Relaxed crystal structures

ZnMn2SiS5 (I4/mmm), relaxed in r2SCAN+rVV10:
{"group": "I4/mmm", "cell": {"a": 7.621, "c": 12.152}, "sites": [["Zn", "4e", 0, 0, 0.2017], ["Mn", "8h", 0.287, 0.287, 0], ["Si", "4d", 0, 0.5, 0.25], ["S", "4e", 0, 0, 0.3843], ["S", "16n", 0, 0.2973, 0.1309]]}

ZnMn2SiS5 (C2221), relaxed in r2SCAN+rVV10:
{"group": "C222_1", "cell": {"a": 5.502, "b": 24.832, "c": 5.553}, "sites": [["Zn", "4b", 0, 0.0554, 0.25], ["Mn", "4b", 0, 0.2499, 0.25], ["Mn", "4b", 0, 0.4485, 0.25], ["Si", "4b", 0, 0.6504, 0.25], ["S", "4a", 0.2304, 0, 0], ["S", "8c", 0.2316, 0.3048, 0.5174], ["S", "8c", 0.2383, 0.3929, 0.9837]]}

ZnMn2SiS5 (P21), relaxed in r2SCAN+rVV10:
{"group": "P2_1", "cell": {"a": 16.132, "b": 6.178, "c": 7.657, "beta": 96.87}, "sites": [["Mn", "2a", 0.0732, 0.3707, 0.0125], ["Mn", "2a", 0.0733, 0.3712, 0.5241], ["Si", "2a", 0.1281, 0.8669, 0.2832], ["Si", "2a", 0.2707, 0.3724, 0.8166], ["Mn", "2a", 0.3204, 0.8786, 0.0771], ["Mn", "2a", 0.3265, 0.875, 0.5813], ["Zn", "2a", 0.466, 0.3864, 0.1105], ["Zn", "2a", 0.4651, 0.3855, 0.6215], ["S", "2a", 0.0705, 0.7594, 0.5037], ["S", "2a", 0.0709, 0.7591, 0.0332], ["S", "2a", 0.2519, 0.7387, 0.3135], ["S", "2a", 0.1311, 0.2124, 0.283], ["S", "2a", 0.3269, 0.2689, 0.069], ["S", "2a", 0.3268, 0.2669, 0.5925], ["S", "2a", 0.149, 0.2304, 0.7873], ["S", "2a", 0.26, 0.7163, 0.8109], ["S", "2a", 0.4635, 0.7619, 0.117], ["S", "2a", 0.4711, 0.7616, 0.6173]]}

ZnMn2SiS5 (P21/c), relaxed in r2SCAN+rVV10:
{"group": "P2_1/c", "cell": {"a": 15.23, "b": 7.338, "c": 6.23, "beta": 90.89}, "sites": [["S", "4e", 0.0033, 0.1261, 0.2416], ["Mn", "4e", 0.0963, 0.1188, 0.5879], ["Mn", "4e", 0.1011, 0.6327, 0.6019], ["S", "4e", 0.1944, 0.1259, 0.9331], ["S", "4e", 0.185, 0.6229, 0.9363], ["Si", "4e", 0.3295, 0.1247, 0.9337], ["Zn", "4e", 0.3293, 0.6323, 0.9086], ["S", "4e", 0.3894, 0.1419, 0.6107], ["S", "4e", 0.3953, 0.607, 0.5699]]}

ZnMn2SiS5 (Pmn21), relaxed in r2SCAN+rVV10:
{"group": "Pmn2_1", "cell": {"a": 7.349, "b": 31.782, "c": 5.973}, "sites": [["Mn", "2a", 0, 0.008, 0.99], ["Mn", "4b", 0.2497, 0.0982, 0.502], ["Mn", "2a", 0, 0.8119, 0.5153], ["Mn", "2a", 0, 0.2049, 0.5076], ["Mn", "4b", 0.2412, 0.294, -0.0074], ["Mn", "2a", 0, 0.6199, 1.0328], ["Zn", "4b", 0.2511, 0.428, 0.1095], ["Zn", "2a", 0, 0.4616, 0.6251], ["Zn", "2a", 0, 0.5297, 0.1315], ["Si", "2a", 0, 0.9371, 0.4087], ["Si", "2a", 0, 0.1331, 0.0931], ["Si", "2a", 0, 0.7428, 0.0921], ["Si", "2a", 0, 0.3325, 0.4141], ["S", "2a", 0, 0.9378, 0.7621], ["S", "2a", 0, 0.8753, 0.2633], ["S", "4b", 0.2719, 0.0323, 0.7549], ["S", "2a", 0, 0.1341, 0.7401], ["S", "2a", 0, 0.0715, 0.2399], ["S", "4b", 0.2272, 0.164, 0.2475], ["S", "2a", 0, 0.742, 0.7408], ["S", "2a", 0, 0.6819, 0.2543], ["S", "4b", 0.2707, 0.2275, 0.7468], ["S", "2a", 0, 0.3326, 0.7618], ["S", "2a", 0, 0.2706, 0.2636], ["S", "4b", 0.2465, 0.3586, 0.2619], ["S", "4b", 0.2621, 0.4266, 0.7302], ["S", "2a", 0, 0.462, 0.2402], ["S", "2a", 0, 0.5338, 0.7401]]}

ZnMn2SiS5 (C2), relaxed in r2SCAN+rVV10:
{"group": "C2", "cell": {"a": 5.478, "b": 25.212, "c": 5.458, "beta": 90.26}, "sites": [["Mn", "2a", 0, 0, 0], ["Mn", "2b", 0, 0.5004, 0.5], ["Si", "2a", 0, 0.5997, 0], ["Si", "2b", 0, 0.9007, 0.5], ["Zn", "2a", 0, 0.1926, 0], ["Zn", "2b", 0, 0.6949, 0.5], ["Mn", "2a", 0, 0.8002, 0], ["Mn", "2b", 0, 0.3032, 0.5], ["S", "4c", 0.2658, 0.0553, 0.2331], ["S", "4c", 0.2617, 0.1421, 0.7581], ["S", "4c", 0.2416, 0.2463, 0.2512], ["S", "4c", 0.2663, 0.3572, 0.7387], ["S", "4c", 0.2653, 0.4455, 0.2666]]}

ZnMn2SiS5 (Pmn21), relaxed in r2SCAN+rVV10:
{"group": "Pmn2_1", "cell": {"a": 7.445, "b": 31.714, "c": 6.069}, "sites": [["Mn", "2a", 0, 0.0087, 0.508], ["Mn", "4b", 0.245, 0.0964, 0.9898], ["Mn", "2a", 0, 0.812, 0.0357], ["Mn", "4b", 0.2485, 0.3555, 0.6417], ["Mn", "4b", 0.2548, 0.4254, 0.1355], ["Zn", "4b", 0.2315, 0.2274, 0.1174], ["Zn", "2a", 0, 0.4645, 0.6304], ["Zn", "2a", 0, 0.5342, 0.1323], ["Si", "2a", 0, 0.1326, 0.414], ["Si", "2a", 0, 0.9383, 0.0871], ["Si", "2a", 0, 0.255, 0.6304], ["Si", "2a", 0, 0.6765, 0.6391], ["S", "2a", 0, 0.1303, 0.7565], ["S", "2a", 0, 0.0721, 0.253], ["S", "4b", 0.2459, 0.1593, 0.2705], ["S", "2a", 0, 0.9388, 0.7391], ["S", "2a", 0, 0.877, 0.25], ["S", "4b", 0.2754, 0.0311, 0.7397], ["S", "4b", 0.242, 0.2264, 0.7411], ["S", "2a", 0, 0.2636, 0.2801], ["S", "2a", 0, 0.7413, 0.7548], ["S", "2a", 0, 0.3168, 0.7768], ["S", "2a", 0, 0.6795, 0.29], ["S", "4b", 0.2597, 0.353, 0.2486], ["S", "4b", 0.2505, 0.4281, 0.746], ["S", "2a", 0, 0.4645, 0.2508], ["S", "2a", 0, 0.5332, 0.7528]]}

ZnMn2SiS5 (P21), relaxed in r2SCAN+rVV10:
{"group": "P2_1", "cell": {"a": 16.029, "b": 6.175, "c": 7.775, "beta": 96.96}, "sites": [["Mn", "2a", 0.0724, 0.1066, 0.0222], ["Mn", "2a", 0.0727, 0.105, 0.5135], ["Si", "2a", 0.1289, 0.6127, 0.2833], ["Si", "2a", 0.2705, 0.3226, 0.8162], ["Mn", "2a", 0.3194, 0.8313, 0.0679], ["Mn", "2a", 0.3269, 0.8267, 0.59], ["Zn", "2a", 0.4654, 0.3427, 0.1099], ["Zn", "2a", 0.4663, 0.3416, 0.6228], ["S", "2a", 0.0716, 0.7151, 0.5017], ["S", "2a", 0.0721, 0.7162, 0.0358], ["S", "2a", 0.2547, 0.7323, 0.3146], ["S", "2a", 0.1339, 0.2662, 0.2834], ["S", "2a", 0.3258, 0.2231, 0.0661], ["S", "2a", 0.3271, 0.2204, 0.5957], ["S", "2a", 0.1472, 0.1883, 0.7863], ["S", "2a", 0.2575, 0.6667, 0.8095], ["S", "2a", 0.4639, 0.7185, 0.1157], ["S", "2a", 0.473, 0.7179, 0.6186]]}

ZnMn2SiS5 (C222), relaxed in r2SCAN+rVV10:
{"group": "C222", "cell": {"a": 15.6, "b": 27.002, "c": 5.321}, "sites": [["Zn", "2a", 0, 0, 0], ["Zn", "2c", 0.5, 0, 0.5], ["Zn", "8l", 0.1603, 0.0954, 0.0048], ["Mn", "8l", 0.1564, 0.2008, 0.5027], ["Mn", "8l", 0.1609, 0.3031, -0.0037], ["Mn", "8l", 0.1692, 0.4029, 0.496], ["Si", "4h", 0, 0.0947, 0.5], ["Si", "4h", 0, 0.3042, 0.5], ["Si", "4e", 0.3331, 0, 0], ["S", "8l", 0.0818, 0.0475, 0.2816], ["S", "8l", 0.0727, 0.1422, 0.7396], ["S", "8l", 0.0692, 0.2553, 0.2594], ["S", "8l", 0.0719, 0.353, 0.7347], ["S", "8l", 0.0852, 0.4535, 0.2206], ["S", "8l", 0.2497, 0.0435, 0.7691], ["S", "8l", 0.2433, 0.1495, 0.2393], ["S", "4k", 0.25, 0.25, 0.7545]]}

ZnMn2SiS5 (Cmm2), relaxed in r2SCAN+rVV10:
{"group": "Cmm2", "cell": {"a": 7.763, "b": 7.756, "c": 50.367}, "sites": [["Si", "2a", 0, 0, 0], ["Si", "2b", 0, 0.5, 0.0991], ["Si", "2a", 0, 0, 0.1983], ["Si", "2b", 0, 0.5, 0.2975], ["Si", "2a", 0, 0, 0.3967], ["Si", "2b", 0, 0.5, 0.4959], ["Si", "2a", 0, 0, 0.5952], ["Si", "2b", 0, 0.5, 0.6945], ["Mn", "4c", 0.25, 0.25, 0.0495], ["Mn", "4c", 0.25, 0.25, 0.1487], ["Mn", "4c", 0.25, 0.25, 0.2479], ["Mn", "4c", 0.25, 0.25, 0.3471], ["Mn", "4c", 0.25, 0.25, 0.4464], ["Mn", "4c", 0.25, 0.25, 0.5456], ["Mn", "4c", 0.25, 0.25, 0.6448], ["Mn", "4c", 0.25, 0.25, 0.7438], ["Zn", "2a", 0, 0, 0.7981], ["Zn", "2b", 0, 0.5, 0.797], ["Zn", "4c", 0.25, 0.25, 0.8494], ["Zn", "2a", 0, 0, 0.9019], ["Zn", "2b", 0, 0.5, 0.9005], ["Zn", "4c", 0.25, 0.25, 0.953], ["S", "4d", 0.2334, 0, 0.0221], ["S", "4e", 0, 0.2665, 0.0768], ["S", "4d", 0.2667, 0, 0.1214], ["S", "4e", 0, 0.2335, 0.176], ["S", "4d", 0.2334, 0, 0.2206], ["S", "4e", 0, 0.2665, 0.2752], ["S", "4d", 0.2666, 0, 0.3198], ["S", "4e", 0, 0.2335, 0.3744], ["S", "4d", 0.2333, 0, 0.419], ["S", "4e", 0, 0.2665, 0.4737], ["S", "4d", 0.2667, 0, 0.5182], ["S", "4e", 0, 0.2334, 0.5729], ["S", "4d", 0.2333, 0, 0.6174], ["S", "4e", 0, 0.2668, 0.6721], ["S", "4d", 0.264, 0, 0.7162], ["S", "4e", 0, 0.2465, 0.7715], ["S", "4d", 0.2518, 0, 0.8235], ["S", "4e", 0, 0.2479, 0.8753], ["S", "4d", 0.2543, 0, 0.9271], ["S", "4e", 0, 0.2392, 0.9789]]}

ZnMn2SiS5 (Cmm2), relaxed in r2SCAN+rVV10:
{"group": "Cmm2", "cell": {"a": 7.674, "b": 7.664, "c": 50.7}, "sites": [["Si", "2a", 0, 0, 0], ["Si", "2a", 0, 0, 0.0988], ["Si", "2a", 0, 0, 0.1976], ["Si", "2a", 0, 0, 0.2964], ["Si", "2a", 0, 0, 0.3953], ["Si", "2a", 0, 0, 0.4941], ["Si", "2a", 0, 0, 0.593], ["Si", "2a", 0, 0, 0.6918], ["Mn", "4c", 0.25, 0.25, 0.0493], ["Mn", "4c", 0.25, 0.25, 0.1482], ["Mn", "4c", 0.25, 0.25, 0.247], ["Mn", "4c", 0.25, 0.25, 0.3459], ["Mn", "4c", 0.25, 0.25, 0.4447], ["Mn", "4c", 0.25, 0.25, 0.5436], ["Mn", "4c", 0.25, 0.25, 0.6424], ["Mn", "4c", 0.25, 0.25, 0.7415], ["Zn", "2a", 0, 0, 0.7953], ["Zn", "2b", 0, 0.5, 0.7962], ["Zn", "4c", 0.25, 0.25, 0.8481], ["Zn", "2a", 0, 0, 0.9009], ["Zn", "2b", 0, 0.5, 0.8998], ["Zn", "4c", 0.25, 0.25, 0.9526], ["S", "4d", 0.2405, 0, 0.0213], ["S", "4e", 0, 0.2403, 0.0773], ["S", "4d", 0.2401, 0, 0.1202], ["S", "4e", 0, 0.2403, 0.1761], ["S", "4d", 0.2401, 0, 0.2191], ["S", "4e", 0, 0.2403, 0.275], ["S", "4d", 0.2401, 0, 0.3179], ["S", "4e", 0, 0.2403, 0.3738], ["S", "4d", 0.2401, 0, 0.4167], ["S", "4e", 0, 0.2403, 0.4726], ["S", "4d", 0.2401, 0, 0.5156], ["S", "4e", 0, 0.2403, 0.5715], ["S", "4d", 0.2401, 0, 0.6144], ["S", "4e", 0, 0.2407, 0.6703], ["S", "4d", 0.2373, 0, 0.7137], ["S", "4e", 0, 0.2531, 0.7695], ["S", "4d", 0.2489, 0, 0.8219], ["S", "4e", 0, 0.2485, 0.8742], ["S", "4d", 0.254, 0, 0.9264], ["S", "4e", 0, 0.2405, 0.9787]]}

ZnMn2SiS5 (Cmm2), relaxed in r2SCAN+rVV10:
{"group": "Cmm2", "cell": {"a": 7.742, "b": 7.759, "c": 25.194}, "sites": [["Zn", "2a", 0, 0, 0], ["Zn", "2b", 0, 0.5, 0.0047], ["Zn", "4c", 0.25, 0.25, 0.1061], ["Mn", "4c", 0.25, 0.25, 0.2993], ["Mn", "4c", 0.25, 0.25, 0.498], ["Mn", "4c", 0.25, 0.25, 0.6966], ["Mn", "4c", 0.25, 0.25, 0.8947], ["Si", "2a", 0, 0, 0.3986], ["Si", "2a", 0, 0, 0.7959], ["Si", "2b", 0, 0.5, 0.2002], ["Si", "2b", 0, 0.5, 0.5972], ["S", "4d", 0.2338, 0, 0.354], ["S", "4d", 0.2336, 0, 0.7512], ["S", "4d", 0.2554, 0, 0.9501], ["S", "4d", 0.2607, 0, 0.1578], ["S", "4d", 0.2662, 0, 0.5526], ["S", "4e", 0, 0.2334, 0.4431], ["S", "4e", 0, 0.2359, 0.8395], ["S", "4e", 0, 0.2443, 0.0541], ["S", "4e", 0, 0.2665, 0.2445], ["S", "4e", 0, 0.2666, 0.6417]]}

ZnMn2SiS5 (Cmm2), relaxed in r2SCAN:
{"group": "Cmm2", "cell": {"a": 7.818, "b": 7.834, "c": 25.196}, "sites": [["Zn", "2a", 0, 0, 0], ["Zn", "2b", 0, 0.5, 0.0047], ["Zn", "4c", 0.25, 0.25, 0.1058], ["Mn", "4c", 0.25, 0.25, 0.2991], ["Mn", "4c", 0.25, 0.25, 0.498], ["Mn", "4c", 0.25, 0.25, 0.6968], ["Mn", "4c", 0.25, 0.25, 0.895], ["Si", "2a", 0, 0, 0.3985], ["Si", "2a", 0, 0, 0.7962], ["Si", "2b", 0, 0.5, 0.1999], ["Si", "2b", 0, 0.5, 0.5973], ["S", "4d", 0.2306, 0, 0.3534], ["S", "4d", 0.2304, 0, 0.751], ["S", "4d", 0.2556, 0, 0.9503], ["S", "4d", 0.2635, 0, 0.1571], ["S", "4d", 0.2694, 0, 0.5522], ["S", "4e", 0, 0.2302, 0.4435], ["S", "4e", 0, 0.233, 0.8402], ["S", "4e", 0, 0.2441, 0.0539], ["S", "4e", 0, 0.2696, 0.2447], ["S", "4e", 0, 0.2698, 0.6423]]}
